Relaxed structures from a DFT study of a free-standing (011) film of 8 cation layers cut from polar orthorhombic (Pca21) Hf0.5Zr0.5O2; polar axis c, Hf and Zr in alternate planes, with 2 H2O taken up on each face and 1 × (H⁺ taken off on the positive face and H⁺ added on the negative face) per 37 Å² cell

They can include metastable forms, forms that only their symmetry keeps from distorting, and reference structures, such as a clean host or a free molecule. Many lattices were held, and may come from another functional. Learned potentials proposed many of the starting structures, and made any amorphous part.

A film (8 H, 8 Hf, 36 O and 8 Zr atoms), relaxed in r2SCAN+rVV10:
60
Lattice="5.2481 0 0 0.0182 7.1418 0 0 0 31.8" pbc="T T F"
H 5.234 3.266 7.013
H 0.153 5.692 7.66
O 0.09 3.79 7.809
O 0.097 6.61 7.972
H 2.86 4.548 8.986
O 3.964 1.641 9.568
Zr 5.225 3.359 9.746
Hf 0.09 0.132 9.783
O 1.312 1.802 9.764
O 3.284 4.447 9.846
O 0.715 5.212 10.314
Hf 2.772 1.677 11.279
O 3.911 6.904 11.279
O 1.3 0.127 11.633
Zr 2.366 5.367 11.565
O 4.454 2.843 11.737
O 1.801 3.339 12.067
O 3.814 5.14 13.14
Zr 5.013 7.034 13.189
O 3.222 1.028 13.386
Hf 0.125 3.564 13.362
O 1.196 5.427 13.41
O 0.597 1.564 13.988
O 3.972 3.357 14.924
Hf 2.756 5.207 14.985
Zr 2.415 1.745 15.091
O 1.36 3.637 15.197
O 4.499 6.401 15.212
O 1.884 6.887 15.73
O 3.803 1.554 16.709
Zr 5.034 3.412 16.796
Hf 0.132 7.122 16.883
O 1.18 1.828 16.998
O 3.241 4.591 16.988
O 0.617 5.129 17.511
O 3.961 6.896 18.442
Hf 2.733 1.631 18.55
Zr 2.391 5.293 18.675
O 1.32 0.039 18.764
O 4.475 2.814 18.816
O 1.852 3.309 19.306
O 3.813 5.15 20.303
Zr 5.022 6.98 20.277
O 3.228 0.96 20.518
Hf 0.081 3.502 20.566
O 1.154 5.38 20.609
O 0.594 1.498 21.075
O 3.82 3.24 21.919
Hf 2.712 5.02 22.065
Zr 2.37 1.762 22.182
O 1.341 3.548 22.354
O 4.45 6.378 22.464
H 0.901 6.66 22.878
O 1.87 6.816 22.878
H 4.229 7.041 23.135
O 3.136 1.809 24.118
O 3.214 4.484 24.235
H 3.188 3.479 24.313
H 4.144 4.708 24.361
H 2.72 1.259 24.787

A film (8 H, 8 Hf, 36 O and 8 Zr atoms), relaxed in r2SCAN+rVV10:
60
Lattice="5.2481 0 0 0.0182 7.1418 0 0 0 31.8" pbc="T T F"
H 5.242 3.268 7.009
H 0.153 5.697 7.656
O 0.092 3.795 7.804
O 0.096 6.614 7.969
H 2.862 4.553 8.982
O 3.966 1.646 9.564
Zr 5.227 3.365 9.742
Hf 0.092 0.138 9.779
O 1.314 1.807 9.76
O 3.286 4.452 9.843
O 0.717 5.217 10.311
Hf 2.774 1.683 11.275
O 3.914 6.909 11.275
O 1.302 0.132 11.629
Zr 2.368 5.373 11.561
O 4.457 2.848 11.733
O 1.805 3.344 12.064
O 3.817 5.145 13.136
Zr 5.016 7.039 13.185
O 3.225 1.033 13.382
Hf 0.128 3.57 13.358
O 1.199 5.432 13.406
O 0.6 1.569 13.984
O 3.975 3.363 14.92
Hf 2.76 5.212 14.981
Zr 2.418 1.751 15.086
O 1.364 3.643 15.193
O 4.502 6.406 15.208
O 1.888 6.892 15.726
O 3.807 1.561 16.703
Zr 5.039 3.418 16.793
Hf 0.135 7.13 16.878
O 1.184 1.835 16.992
O 3.244 4.595 16.985
O 0.619 5.136 17.508
O 3.961 6.903 18.438
Hf 2.736 1.641 18.543
Zr 2.394 5.301 18.669
O 1.323 0.048 18.758
O 4.483 2.811 18.814
O 1.854 3.318 19.301
O 3.83 5.142 20.288
Zr 5.025 6.988 20.269
O 3.234 0.977 20.514
Hf 0.089 3.506 20.568
O 1.172 5.393 20.607
O 0.603 1.495 21.076
O 3.838 3.256 21.956
Hf 2.729 5.025 22.051
Zr 2.38 1.764 22.183
O 1.352 3.542 22.318
O 4.445 6.395 22.419
H 0.902 6.648 22.868
O 1.87 6.801 22.914
H 4.258 7.005 23.146
O 3.11 1.836 24.138
H 3.163 3.511 24.326
O 3.101 4.515 24.252
H 2.686 1.273 24.791
H 2.346 4.776 24.79

A film (8 H, 8 Hf, 36 O and 8 Zr atoms), relaxed in r2SCAN+rVV10:
60
Lattice="5.2481 0 0 0.0182 7.1418 0 0 0 31.6" pbc="T T F"
H 0.044 0.088 7.002
H 0.155 4.828 7.368
O 0.144 3.89 7.639
O 0.206 6.641 7.747
H 2.808 4.515 8.795
O 3.982 1.618 9.372
Zr 5.218 3.357 9.493
Hf 0.113 0.131 9.63
O 1.32 1.793 9.58
O 3.27 4.443 9.64
O 0.709 5.226 10.119
Hf 2.783 1.685 11.098
O 3.917 6.905 11.099
Zr 2.366 5.354 11.374
O 1.308 0.129 11.455
O 4.444 2.863 11.544
O 1.803 3.339 11.887
O 3.805 5.146 12.958
Zr 5.011 7.032 13.014
O 3.223 1.037 13.199
Hf 0.117 3.563 13.168
O 1.188 5.424 13.219
O 0.594 1.567 13.801
O 3.969 3.361 14.738
Hf 2.75 5.207 14.799
Zr 2.412 1.752 14.905
O 1.356 3.64 15.012
O 4.495 6.404 15.029
O 1.88 6.891 15.539
O 3.801 1.558 16.522
Zr 5.032 3.417 16.61
Hf 0.13 7.127 16.698
O 1.178 1.832 16.812
O 3.239 4.595 16.803
O 0.615 5.133 17.325
O 3.96 6.9 18.256
Hf 2.732 1.635 18.363
Zr 2.39 5.297 18.49
O 1.319 0.043 18.578
O 4.474 2.818 18.63
O 1.85 3.312 19.12
O 3.812 5.153 20.117
Zr 5.021 6.984 20.091
O 3.227 0.963 20.332
Hf 0.08 3.505 20.38
O 1.154 5.383 20.423
O 0.592 1.501 20.889
O 3.82 3.243 21.733
Hf 2.712 5.023 21.88
Zr 2.369 1.765 21.995
O 1.34 3.551 22.167
O 4.449 6.381 22.277
H 0.901 6.663 22.693
O 1.869 6.819 22.693
H 4.229 7.045 22.948
O 3.137 1.811 23.93
H 3.189 3.481 24.128
O 3.214 4.486 24.05
H 4.144 4.711 24.179
H 2.722 1.26 24.598
